Relaxed structures: BaHfMoO6

In BaHfMoO6, every Ba atom was replaced by Ca, Sr or Pb. Each began in the structure of BaHfMoO6, and the atoms and the lattice relaxed within its symmetry.

PbHfMoO6 (F-43m), held on the lattice of BaHfMoO6, relaxed in PBE (VASP):
{"group": "F-43m", "cell": {"a": 8.066}, "sites": [["Hf", "4b", 0, 0, 0.5], ["Mo", "4a", 0, 0, 0], ["O", "24f", 0, 0, 0.2402], ["Pb", "4c", 0.25, 0.25, 0.25]]}
